Relaxed structures: P4/nmm ThOS(001) on Fddd Sc2Te3(001)

6 cells of ThOS(001) on 2 of Sc2Te3(001), with [100] along [100]; the film is strained by +4.1% and −1.8% in the plane and −1.0% along its normal. The learned potential PET-MAD placed the film on the substrate, for up to three pairs of terminations. DFT then relaxed up to 6 Å on each side of the interface, with the rest of the substrate held and the rest of the film rigid, and the same atoms of each slab alone.

The interface (48 O, 48 S, 32 Sc, 48 Te and 48 Th atoms), relaxed in r2SCAN+rVV10:
224
Lattice="-4.7678 6.7459 0 -9.5447 -6.7459 0 0 0 64" pbc="T T F"
Te -9.681 -1.777 7.114
Te -2.524 -1.777 7.114
Te -11.783 1.778 7.119
Te -4.627 1.778 7.119
Sc -11.927 -3.367 7.663
Sc -4.771 -3.367 7.663
Sc -8.351 -3.371 9.162
Sc -10.735 0.004 9.161
Sc -3.579 0.004 9.161
Sc -5.963 3.374 9.162
Te -13.184 -1.579 9.369
Te -6.028 -1.579 9.369
Te -8.289 1.582 9.369
Te -1.132 1.582 9.369
Te -7.147 -5.038 11.285
Te -9.549 -1.707 11.286
Te -4.759 1.708 11.285
Te -7.16 5.039 11.286
Sc -11.928 -3.37 11.355
Sc -4.771 -3.37 11.355
Sc -8.351 -3.373 13.391
Te -5.963 -1.687 13.363
Te -8.349 1.687 13.363
Te -1.193 1.687 13.363
Sc -5.962 3.373 13.391
Te -3.575 5.059 13.363
Sc -4.772 -3.373 15.411
Te -9.56 -1.661 15.42
Te -2.404 -1.661 15.42
Sc -7.156 0 15.43
Sc 0 0 15.43
Te -11.909 1.661 15.42
Te -4.752 1.661 15.42
Sc -2.384 3.373 15.411
Sc -8.351 -3.373 17.449
Sc -5.962 3.373 17.449
Te -5.965 -1.685 17.477
Te -8.348 1.685 17.477
Te -1.192 1.685 17.477
Te -3.576 5.061 17.477
Te -7.159 -5.058 19.544
Te -9.542 -1.688 19.544
Te -4.771 1.688 19.544
Te -7.154 5.058 19.544
Sc -7.156 0 19.573
Sc 0 0 19.573
Sc -8.351 -3.373 21.592
Te -5.947 -1.711 21.601
Sc -10.734 0 21.611
Sc -3.578 0 21.611
Te -8.366 1.711 21.601
Te -1.21 1.712 21.601
Sc -5.962 3.373 21.592
Te -3.558 5.034 21.601
Sc -7.156 0 23.63
Sc 0 0 23.63
Te -9.543 -1.686 23.659
Te -2.387 -1.686 23.659
Te -11.925 1.686 23.659
Te -4.769 1.686 23.659
Te -13.097 -1.685 25.675
Te -5.973 -1.694 25.723
Sc -10.723 0.01 25.734
Sc -3.586 -0.009 25.734
Te -8.334 1.694 25.723
Te -1.211 1.685 25.675
Sc -11.925 -3.372 27.718
Sc -14.309 0 27.703
Te -7.178 -5.042 27.775
Te -9.546 -1.719 27.773
Sc -7.153 -0.001 27.784
Te -4.759 1.719 27.776
Sc -9.538 3.373 27.792
Te -7.129 5.043 27.776
Te -10.581 -4.951 29.716
Te -3.721 4.953 29.718
Te -5.772 -1.559 29.813
Sc -10.935 -0.143 29.757
Sc -3.366 0.146 29.758
Te -8.534 1.558 29.811
S -10.258 -1.916 31.839
S -1.912 -1.076 31.84
S -12.38 1.083 31.839
S -4.033 1.923 31.841
S -7.144 0.006 32.402
S -9.526 3.377 32.408
Th -13.045 -1.637 33.047
Th -1.242 1.646 33.047
Th -7.51 -2.782 33.155
Th -4.404 -0.588 33.24
Th -9.883 0.598 33.236
Th -6.776 2.792 33.158
O -9.159 -3.949 34.304
O -11.915 -3.369 34.331
O -14.3 0.004 34.331
O -5.127 3.958 34.306
O -11.552 -0.583 34.457
O -2.734 0.592 34.458
O -6.423 -4.516 34.562
O -5.99 -1.708 34.59
O -8.78 -1.18 34.561
O -5.507 1.189 34.563
O -8.298 1.716 34.591
O -7.864 4.524 34.564
Th -7.959 -5.618 35.795
Th -10.332 -2.261 35.795
Th -7.144 0.004 35.823
Th -3.954 2.27 35.796
Th -9.527 3.377 35.822
Th -6.327 5.628 35.796
S -10.724 -5.055 36.872
S -7.542 -2.807 36.872
S -13.107 -1.682 36.872
S -4.361 -0.558 36.872
S -9.926 0.566 36.872
S -6.744 2.815 36.872
S -10.323 -2.243 38.735
S -7.142 0.006 38.735
S -12.707 1.13 38.735
S -3.96 2.254 38.735
S -9.526 3.379 38.735
S -6.344 5.627 38.735
Th -10.724 -5.056 39.81
Th -7.543 -2.807 39.81
Th -13.108 -1.683 39.81
Th -4.361 -0.559 39.81
Th -9.926 0.566 39.81
Th -6.745 2.814 39.81
O -9.134 -3.931 41.137
O -5.952 -1.682 41.137
O -11.518 -0.558 41.137
O -2.771 0.566 41.137
O -8.336 1.691 41.137
O -5.155 3.939 41.137
O -11.917 -3.369 41.158
O -8.735 -1.12 41.158
O -14.301 0.004 41.158
O -5.554 1.128 41.158
O -11.119 2.253 41.158
O -7.938 4.501 41.158
Th -10.324 -2.244 42.484
Th -7.143 0.005 42.484
Th -12.708 1.129 42.484
Th -3.961 2.253 42.484
Th -9.527 3.378 42.484
Th -6.345 5.626 42.484
S -10.724 -5.055 43.56
S -7.542 -2.807 43.56
S -13.107 -1.682 43.56
S -4.361 -0.558 43.56
S -9.926 0.566 43.56
S -6.744 2.815 43.56
S -10.323 -2.243 45.423
S -7.142 0.006 45.423
S -12.707 1.13 45.423
S -3.96 2.254 45.423
S -9.526 3.379 45.423
S -6.344 5.627 45.423
Th -10.724 -5.056 46.497
Th -7.543 -2.807 46.497
Th -13.108 -1.683 46.497
Th -4.361 -0.559 46.497
Th -9.926 0.566 46.497
Th -6.745 2.814 46.497
O -9.134 -3.931 47.825
O -11.917 -3.369 47.846
O -5.952 -1.682 47.825
O -8.735 -1.12 47.846
O -11.518 -0.558 47.825
O -14.301 0.004 47.846
O -2.771 0.566 47.825
O -5.554 1.128 47.846
O -8.336 1.691 47.825
O -11.119 2.253 47.846
O -5.155 3.939 47.825
O -7.938 4.501 47.846
Th -10.324 -2.244 49.172
Th -7.143 0.005 49.172
Th -12.708 1.129 49.172
Th -3.961 2.253 49.172
Th -9.527 3.378 49.172
Th -6.345 5.626 49.172
S -10.724 -5.055 50.247
S -7.542 -2.807 50.247
S -13.107 -1.682 50.247
S -4.361 -0.558 50.247
S -9.926 0.566 50.247
S -6.744 2.815 50.247
S -10.323 -2.243 52.111
S -7.142 0.006 52.111
S -12.707 1.13 52.111
S -3.96 2.254 52.111
S -9.526 3.379 52.111
S -6.344 5.627 52.111
Th -10.725 -5.055 53.18
Th -7.543 -2.806 53.18
Th -13.109 -1.682 53.18
Th -4.362 -0.558 53.18
Th -9.927 0.567 53.18
Th -6.746 2.815 53.18
O -9.132 -3.931 54.493
O -11.914 -3.369 54.521
O -5.95 -1.683 54.493
O -8.733 -1.121 54.521
O -11.515 -0.559 54.493
O -14.298 0.004 54.521
O -2.769 0.566 54.493
O -5.551 1.128 54.521
O -8.334 1.69 54.493
O -11.117 2.252 54.521
O -5.152 3.939 54.493
O -7.935 4.501 54.521
Th -10.325 -2.248 55.817
Th -7.143 0.001 55.817
Th -12.709 1.125 55.817
Th -3.962 2.25 55.817
Th -9.527 3.374 55.817
Th -6.346 5.623 55.817
S -10.724 -5.053 56.934
S -7.542 -2.805 56.934
S -13.107 -1.68 56.934
S -4.36 -0.556 56.934
S -9.926 0.568 56.934
S -6.744 2.817 56.934

The strained slab of P4/nmm ThOS(001) alone (48 O, 48 S and 48 Th atoms), relaxed in r2SCAN+rVV10:
144
Lattice="-4.7678 6.7459 0 -9.5447 -6.7459 0 0 0 38.4" pbc="T T F"
S -10.321 -2.242 6.72
S -7.139 0.006 6.72
S -12.704 1.131 6.719
S -3.957 2.256 6.72
S -9.523 3.38 6.719
S -6.341 5.628 6.72
Th -10.718 -5.055 7.849
Th -7.538 -2.805 7.849
Th -13.102 -1.683 7.849
Th -4.356 -0.557 7.849
Th -9.922 0.568 7.849
Th -6.74 2.816 7.849
O -9.128 -3.929 9.161
O -11.911 -3.366 9.209
O -5.947 -1.68 9.161
O -8.73 -1.118 9.21
O -11.512 -0.556 9.161
O -14.295 0.007 9.21
O -2.765 0.568 9.161
O -5.548 1.131 9.21
O -8.33 1.693 9.161
O -11.113 2.255 9.21
O -5.149 3.941 9.161
O -7.932 4.504 9.21
Th -10.32 -2.242 10.512
Th -7.139 0.006 10.511
Th -12.704 1.13 10.512
Th -3.958 2.255 10.512
Th -9.523 3.379 10.512
Th -6.341 5.628 10.512
S -10.719 -5.053 11.581
S -7.537 -2.804 11.581
S -13.103 -1.68 11.581
S -4.356 -0.555 11.581
S -9.921 0.569 11.581
S -6.74 2.817 11.581
S -10.319 -2.24 13.445
S -7.137 0.008 13.445
S -12.703 1.133 13.445
S -3.956 2.257 13.445
S -9.521 3.381 13.445
S -6.34 5.63 13.445
Th -10.72 -5.053 14.519
Th -7.538 -2.805 14.519
Th -13.104 -1.681 14.519
Th -4.356 -0.556 14.519
Th -9.922 0.568 14.519
Th -6.74 2.817 14.519
O -9.129 -3.928 15.846
O -5.948 -1.68 15.846
O -11.513 -0.556 15.846
O -2.766 0.569 15.846
O -8.332 1.693 15.846
O -5.15 3.942 15.846
O -11.912 -3.366 15.867
O -8.731 -1.118 15.867
O -14.296 0.007 15.867
O -5.549 1.131 15.867
O -11.115 2.255 15.867
O -7.933 4.504 15.867
Th -10.32 -2.241 17.194
Th -7.138 0.007 17.194
Th -12.704 1.132 17.194
Th -3.957 2.256 17.194
Th -9.522 3.38 17.194
Th -6.341 5.629 17.194
S -10.719 -5.053 18.269
S -7.537 -2.804 18.269
S -13.103 -1.68 18.269
S -4.356 -0.555 18.269
S -9.921 0.569 18.269
S -6.74 2.817 18.269
S -10.319 -2.24 20.132
S -7.137 0.008 20.132
S -12.703 1.133 20.132
S -3.956 2.257 20.132
S -9.521 3.381 20.132
S -6.34 5.63 20.132
Th -10.72 -5.053 21.207
Th -7.538 -2.805 21.207
Th -13.104 -1.681 21.207
Th -4.356 -0.556 21.207
Th -9.922 0.568 21.207
Th -6.74 2.817 21.207
O -9.129 -3.928 22.534
O -5.948 -1.68 22.534
O -11.513 -0.556 22.534
O -2.766 0.569 22.534
O -8.332 1.693 22.534
O -5.15 3.942 22.534
O -11.912 -3.366 22.555
O -8.731 -1.118 22.555
O -14.296 0.007 22.555
O -5.549 1.131 22.555
O -11.115 2.255 22.555
O -7.933 4.504 22.555
Th -10.32 -2.241 23.881
Th -7.138 0.007 23.881
Th -12.704 1.132 23.881
Th -3.957 2.256 23.881
Th -9.522 3.38 23.881
Th -6.341 5.629 23.881
S -10.719 -5.053 24.956
S -7.537 -2.804 24.956
S -13.103 -1.68 24.956
S -4.356 -0.555 24.956
S -9.921 0.569 24.956
S -6.74 2.817 24.956
S -10.319 -2.24 26.82
S -7.137 0.008 26.82
S -12.703 1.133 26.82
S -3.956 2.257 26.82
S -9.521 3.381 26.82
S -6.34 5.63 26.82
Th -10.72 -5.052 27.889
Th -7.539 -2.804 27.889
Th -13.104 -1.679 27.889
Th -4.357 -0.555 27.889
Th -9.923 0.569 27.889
Th -6.741 2.818 27.889
O -9.127 -3.929 29.203
O -11.91 -3.367 29.23
O -5.946 -1.68 29.203
O -8.728 -1.118 29.23
O -11.511 -0.556 29.203
O -14.294 0.006 29.23
O -2.764 0.568 29.203
O -5.546 1.131 29.23
O -8.329 1.693 29.203
O -11.112 2.255 29.23
O -5.148 3.941 29.203
O -7.93 4.504 29.23
Th -10.32 -2.245 30.526
Th -7.139 0.004 30.526
Th -12.704 1.128 30.526
Th -3.957 2.252 30.526
Th -9.523 3.377 30.526
Th -6.341 5.625 30.526
S -10.719 -5.051 31.643
S -7.537 -2.802 31.643
S -13.103 -1.678 31.643
S -4.356 -0.553 31.643
S -9.921 0.571 31.643
S -6.74 2.819 31.643
